Relaxed structures: AlAs/AlAs0.6875Sb0.3125 on AlAs(001)

Each layer is strained to the substrate's lattice, and an alloy is one quasirandom cell.

A superlattice of the two layers (Al48As42Sb6), relaxed in r2SCAN:
96
Lattice="8.0115 0 0 0 8.0115 0 0 0 34.8952" pbc="T T T"
Al 0.018 4.004 0.723
Al 3.984 4.015 0.7
Al 0 8.007 0.678
Al 4.004 7.998 0.657
As 2.007 4.008 2.148
As 6.001 4.008 2.111
As 2.008 8.005 2.1
As 6.002 8.006 2.095
Al 2.007 1.99 3.541
Al 6.003 1.999 3.527
Al 2.004 6.018 3.548
Al 6.006 6.01 3.535
As 4.008 1.998 4.964
As 8.008 1.998 4.955
As 4.008 6.012 4.967
As 8.008 6.012 4.963
Al 4.007 0 6.391
Al 8.009 0.001 6.387
Al 4.006 4.004 6.386
Al 8.011 4.003 6.382
As 2.001 0 7.811
As 6.009 0 7.811
As 2.001 4.005 7.811
As 6.009 4.005 7.811
Al 2.002 2.002 9.237
Al 6.009 2 9.234
Al 2.002 6.01 9.237
Al 6.009 6.012 9.233
As 4.008 1.998 10.659
As 8.008 1.998 10.659
As 4.009 6.014 10.658
As 8.008 6.014 10.66
Al 0 0.001 12.094
Al 4.006 0 12.094
Al 4.015 4.006 12.072
Al 8.001 4.005 12.072
As 2.003 0.001 13.523
As 6.009 0.002 13.526
As 2.002 4.006 13.469
As 6.008 4.006 13.511
Al 2.003 2.032 14.918
Al 6.009 2.009 14.948
Al 2.002 5.981 14.914
Al 6.009 6.004 14.946
As 0.016 2.034 16.362
As 3.99 2.034 16.358
As 0.016 5.979 16.356
As 3.99 5.979 16.353
Al 0.088 8.009 17.727
Al 3.915 8.01 17.722
Al 0.005 4.011 17.842
Al 4.002 4.009 17.837
As 2.005 8.007 19.233
As 2.007 4.012 19.278
As 6.006 4.012 19.282
Sb 6.004 8.006 19.268
Al 2.004 1.984 20.676
Al 2.013 6.029 20.697
Al 6.007 2.095 20.797
Al 5.999 5.918 20.819
As 0.038 1.995 22.154
As 3.966 1.996 22.161
As 0.039 6.019 22.166
As 3.967 6.017 22.21
Al 0.103 4.004 23.547
Al 0.01 0.006 23.616
Al 3.895 3.981 23.584
Al 3.998 0.028 23.65
As 1.987 0.025 25.084
As 6.029 0.042 25.072
As 1.981 3.974 25.08
Sb 6.022 3.986 25.1
Al 1.997 5.991 26.453
Al 1.92 2.014 26.56
Al 6.007 6.134 26.572
Al 6.119 1.901 26.681
As 0.054 2.009 28.167
Sb 3.978 2.002 28.17
Sb 0.039 6.005 28.164
Sb 3.961 5.998 28.167
Al 0.13 0.099 29.686
Al 0.004 3.911 29.745
Al 3.858 8.007 29.798
Al 4.012 3.997 29.85
Sb 6.03 0.01 31.224
As 1.979 3.985 31.237
As 6.04 3.979 31.24
As 1.96 0.017 31.304
Al 1.997 2.022 32.719
Al 1.974 5.986 32.683
Al 6.01 2.088 32.787
Al 6.035 5.909 32.75
As 3.987 5.983 34.121
As 0.016 2.023 34.179
As 3.985 2.023 34.168
As 0.017 5.982 34.172
